Relaxed structures: Fm-3m Rh2P(111) on Cccm SrGa2Te4(110)

6 cells of Rh2P(111) on 1 of SrGa2Te4(110), with [1-21] along [1-10]; the film is strained by +0.4% and +0.1% in the plane and −0.2% along its normal. The learned potential PET-MAD placed the film on the substrate, for up to three pairs of terminations. DFT then relaxed up to 6 Å on each side of the interface, with the rest of the substrate held and the rest of the film rigid, and the same atoms of each slab alone.

The interface (16 Ga, 24 P, 48 Rh, 8 Sr and 32 Te atoms), relaxed in r2SCAN+rVV10:
128
Lattice="6.7384 0 0 0 11.715 0 0 0 50.4" pbc="T T F"
Te 1.869 1.931 7.553
Te 3.309 6.073 8.48
Ga 0.718 0.594 9.226
Ga 1.041 5.938 9.421
Te 4.955 0.034 9.655
Sr 3.343 3.017 10.337
Te 6.688 3.875 10.528
Te 6.698 7.962 10.611
Sr 3.357 8.728 10.684
Te 1.812 0.013 11.54
Ga 5.89 5.867 12.089
Ga 5.971 11.713 12.116
Te 3.276 5.843 12.427
Te 5.017 2.04 13.488
Te 5.017 9.675 13.488
Te 6.737 5.857 14.566
Ga 4.105 0 14.894
Ga 4.097 5.857 14.907
Te 1.543 0 15.455
Sr 6.709 2.929 16.401
Te 3.339 3.817 16.401
Te 3.339 7.897 16.401
Sr 6.709 8.786 16.401
Te 5.136 0 17.348
Ga 2.574 0 17.909
Ga 2.582 5.857 17.896
Te 6.68 5.857 18.237
Te 1.662 2.04 19.315
Te 1.662 9.675 19.315
Te 3.383 5.857 20.393
Ga 0.751 0 20.721
Ga 0.743 5.857 20.734
Te 4.927 0 21.282
Sr 3.354 2.929 22.229
Te 6.723 3.817 22.229
Te 6.723 7.897 22.229
Sr 3.354 8.786 22.229
Te 1.781 0 23.175
Ga 5.958 0 23.736
Ga 5.966 5.857 23.723
Te 3.326 5.857 24.064
Te 5.046 2.04 25.142
Te 5.046 9.675 25.142
Te 0.043 5.725 26.195
Ga 4.214 0.016 26.61
Ga 4.117 5.791 26.583
Te 1.691 0.093 27.294
Sr 0.012 8.638 27.714
Sr 6.737 2.896 28.062
Te 3.416 7.852 28.056
Te 3.414 3.781 28.188
Te 5.308 11.676 29.084
Ga 2.873 0.978 29.678
Ga 2.812 5.875 29.786
Te 0.129 5.819 29.892
Te 1.321 9.767 30.364
Rh 0.084 7.84 31.821
Rh 0.061 11.641 31.796
Rh 3.277 1.953 31.882
Rh 6.727 3.924 31.853
Rh 3.354 9.747 31.968
Rh 3.405 5.848 32.118
P 5.583 1.945 32.647
P 2.274 0.04 32.735
P 2.195 3.9 32.663
P 2.287 7.787 32.711
P 5.635 9.771 32.723
P 5.623 5.821 32.761
Rh 4.541 0.019 33.443
Rh 1.04 1.95 33.456
Rh 4.49 3.826 33.484
Rh 1.073 5.858 33.497
Rh 4.577 7.835 33.499
Rh 1.101 9.766 33.498
Rh 2.253 0.008 35.049
Rh 2.222 3.89 35.032
Rh 2.255 7.807 35.037
Rh 5.601 1.931 35.089
Rh 5.585 5.835 35.086
Rh 5.614 9.787 35.088
P 1.107 1.952 35.849
P 4.49 0.006 35.86
P 4.471 3.885 35.856
P 1.11 5.844 35.861
P 4.485 7.807 35.864
P 1.124 9.759 35.862
Rh 3.349 1.95 36.646
Rh 6.727 3.896 36.649
Rh 3.342 5.848 36.643
Rh 6.734 7.803 36.634
Rh 3.361 9.761 36.64
Rh 0.01 -0.001 36.654
Rh 1.109 1.948 38.231
Rh 4.478 3.9 38.231
Rh 1.109 5.853 38.231
Rh 4.478 7.805 38.231
Rh 1.109 9.758 38.231
Rh 4.478 11.71 38.231
P 3.352 1.95 39.012
P 6.722 3.902 39.012
P 3.352 5.855 39.012
P 6.722 7.807 39.012
P 3.352 9.759 39.012
P 6.722 11.712 39.012
Rh 5.6 1.947 39.799
Rh 2.231 3.9 39.799
Rh 5.6 5.852 39.799
Rh 2.231 7.805 39.799
Rh 5.6 9.757 39.799
Rh 2.231 11.71 39.799
Rh 3.349 1.947 41.361
Rh 6.718 3.899 41.361
Rh 3.349 5.851 41.361
Rh 6.718 7.804 41.361
Rh 3.349 9.756 41.361
Rh 6.718 11.709 41.361
P 5.593 1.946 42.173
P 2.224 3.898 42.173
P 5.593 5.851 42.173
P 2.224 7.803 42.173
P 5.593 9.756 42.173
P 2.224 11.708 42.173
Rh 1.102 1.946 42.89
Rh 4.471 3.898 42.89
Rh 1.102 5.851 42.89
Rh 4.471 7.803 42.89
Rh 1.102 9.756 42.89
Rh 4.471 11.708 42.89

The strained slab of Fm-3m Rh2P(111) alone (24 P and 48 Rh atoms), relaxed in r2SCAN+rVV10:
72
Lattice="6.7384 0 0 0 11.715 0 0 0 24" pbc="T T F"
Rh 3.372 1.945 6.54
Rh 0.002 3.898 6.54
Rh 3.372 5.85 6.54
Rh 0.003 7.803 6.54
Rh 3.371 9.755 6.54
Rh 0.003 11.707 6.54
P 5.618 1.945 7.251
P 2.248 3.898 7.251
P 5.618 5.85 7.251
P 2.248 7.803 7.251
P 5.617 9.755 7.251
P 2.248 11.708 7.251
Rh 1.124 1.945 8.06
Rh 4.494 3.898 8.06
Rh 1.124 5.85 8.06
Rh 4.493 7.803 8.06
Rh 1.124 9.755 8.061
Rh 4.494 11.708 8.06
Rh 5.607 1.945 9.628
Rh 2.238 3.898 9.628
Rh 5.607 5.851 9.628
Rh 2.238 7.803 9.628
Rh 5.606 9.755 9.628
Rh 2.238 11.708 9.628
P 1.114 1.946 10.415
P 4.483 3.899 10.415
P 1.113 5.851 10.415
P 4.483 7.803 10.415
P 1.113 9.756 10.415
P 4.483 11.709 10.415
Rh 3.359 1.946 11.203
Rh 6.728 3.899 11.203
Rh 3.358 5.851 11.203
Rh 6.728 7.804 11.203
Rh 3.358 9.756 11.203
Rh 6.728 11.709 11.203
Rh 1.11 1.947 12.789
Rh 4.479 3.9 12.789
Rh 1.11 5.852 12.789
Rh 4.479 7.805 12.789
Rh 1.11 9.757 12.789
Rh 4.479 11.71 12.789
P 3.353 1.949 13.569
P 6.723 3.902 13.569
P 3.353 5.854 13.569
P 6.723 7.807 13.569
P 3.353 9.759 13.569
P 6.723 11.712 13.569
Rh 5.601 1.947 14.357
Rh 2.232 3.9 14.357
Rh 5.601 5.852 14.357
Rh 2.232 7.805 14.357
Rh 5.601 9.757 14.357
Rh 2.232 11.71 14.357
Rh 3.35 1.946 15.919
Rh 6.719 3.899 15.919
Rh 3.35 5.851 15.919
Rh 6.719 7.803 15.919
Rh 3.35 9.756 15.919
Rh 6.719 11.709 15.919
P 5.594 1.946 16.731
P 2.225 3.898 16.731
P 5.594 5.851 16.731
P 2.225 7.803 16.731
P 5.594 9.755 16.731
P 2.225 11.708 16.731
Rh 1.103 1.945 17.447
Rh 4.472 3.898 17.447
Rh 1.103 5.85 17.447
Rh 4.472 7.803 17.447
Rh 1.103 9.755 17.447
Rh 4.472 11.708 17.447

The interface (16 Ga, 24 P, 48 Rh, 8 Sr and 32 Te atoms), relaxed in r2SCAN+rVV10:
128
Lattice="6.7384 0 0 0 11.715 0 0 0 50.4" pbc="T T F"
Te 3.03 3.853 7.61
Te 5.163 11.539 8.489
Sr 6.186 2.881 8.569
Ga 2.303 5.272 9.493
Te 6.57 5.973 9.746
Ga 3.248 11.635 10.025
Te 1.776 9.649 10.805
Te 1.751 1.942 10.862
Te 3.333 5.798 11.824
Ga 0.673 5.866 12.233
Ga 0.767 11.607 12.208
Te 4.946 11.703 12.766
Sr 3.324 2.929 13.734
Te 6.694 3.817 13.734
Te 6.694 7.897 13.734
Sr 3.324 8.786 13.734
Te 1.751 0 14.681
Ga 5.928 0 15.242
Ga 5.936 5.857 15.229
Te 3.296 5.857 15.57
Te 5.017 2.04 16.648
Te 5.017 9.675 16.648
Te 6.737 5.857 17.726
Ga 4.105 0 18.054
Ga 4.097 5.857 18.067
Te 1.543 0 18.615
Sr 6.709 2.929 19.561
Te 3.339 3.817 19.561
Te 3.339 7.897 19.561
Sr 6.709 8.786 19.561
Te 5.136 0 20.508
Ga 2.574 0 21.069
Ga 2.582 5.857 21.056
Te 6.68 5.857 21.397
Te 1.662 2.04 22.475
Te 1.662 9.675 22.475
Te 3.383 5.857 23.553
Ga 0.751 0 23.881
Ga 0.743 5.857 23.894
Te 4.927 0 24.442
Sr 3.354 2.929 25.389
Te 6.723 3.817 25.389
Te 6.723 7.897 25.389
Sr 3.354 8.786 25.389
Te 1.743 0.046 26.332
Ga 5.919 0.299 26.842
Ga 6.137 5.747 27.098
Te 3.499 5.75 27.414
Te 4.82 10.004 28.074
Te 4.983 2.235 28.27
Sr 0.378 8.306 29.412
Te 0.443 4.913 29.651
Ga 4.117 0.255 29.836
Te 1.435 0.285 29.926
Ga 3.6 4.918 30.003
Te 3.425 8.096 30.261
Rh 5.351 4.251 31.627
Rh 2.111 6.109 31.648
Rh 2.11 2.225 31.792
Rh 2.14 10.012 31.779
Rh 5.459 0.296 31.871
Rh 5.408 8.136 32.003
P 4.356 2.25 32.575
P 4.366 10.106 32.644
P 1.003 4.174 32.694
P 4.363 6.115 32.692
P 0.921 8.112 32.653
P 1 0.325 32.754
Rh 3.213 0.304 33.425
Rh 6.581 2.299 33.369
Rh 3.222 4.174 33.38
Rh 6.625 6.098 33.384
Rh 3.109 8.043 33.417
Rh 6.642 10.083 33.442
Rh 0.967 0.32 35.045
Rh 4.348 2.244 34.982
Rh 0.982 4.187 35.029
Rh 4.342 6.132 34.997
Rh 0.928 8.079 35.024
Rh 4.325 10.027 34.966
P 3.222 0.285 35.802
P 6.575 2.248 35.802
P 3.224 4.18 35.791
P 6.58 6.137 35.801
P 3.199 8.092 35.79
P 6.567 10.044 35.809
Rh 5.446 0.278 36.58
Rh 2.104 2.243 36.596
Rh 5.459 4.19 36.584
Rh 2.097 6.143 36.586
Rh 5.44 8.093 36.589
Rh 2.083 10.044 36.578
Rh 3.207 0.284 38.173
Rh 6.577 2.236 38.173
Rh 3.207 4.189 38.173
Rh 6.577 6.141 38.173
Rh 3.207 8.094 38.173
Rh 6.577 10.046 38.173
P 5.451 0.286 38.953
P 2.082 2.238 38.953
P 5.451 4.191 38.953
P 2.082 6.143 38.953
P 5.451 8.096 38.953
P 2.082 10.048 38.953
Rh 0.96 0.284 39.74
Rh 4.329 2.236 39.74
Rh 0.96 4.189 39.74
Rh 4.329 6.141 39.74
Rh 0.96 8.094 39.74
Rh 4.329 10.046 39.74
Rh 5.447 0.283 41.303
Rh 2.078 2.235 41.303
Rh 5.447 4.188 41.303
Rh 2.078 6.14 41.303
Rh 5.447 8.093 41.303
Rh 2.078 10.045 41.303
P 0.953 0.282 42.115
P 4.322 2.235 42.115
P 0.953 4.187 42.115
P 4.322 6.14 42.115
P 0.953 8.092 42.115
P 4.322 10.045 42.115
Rh 3.2 0.282 42.831
Rh 6.57 2.235 42.831
Rh 3.2 4.187 42.831
Rh 6.57 6.14 42.831
Rh 3.2 8.092 42.831
Rh 6.57 10.045 42.831
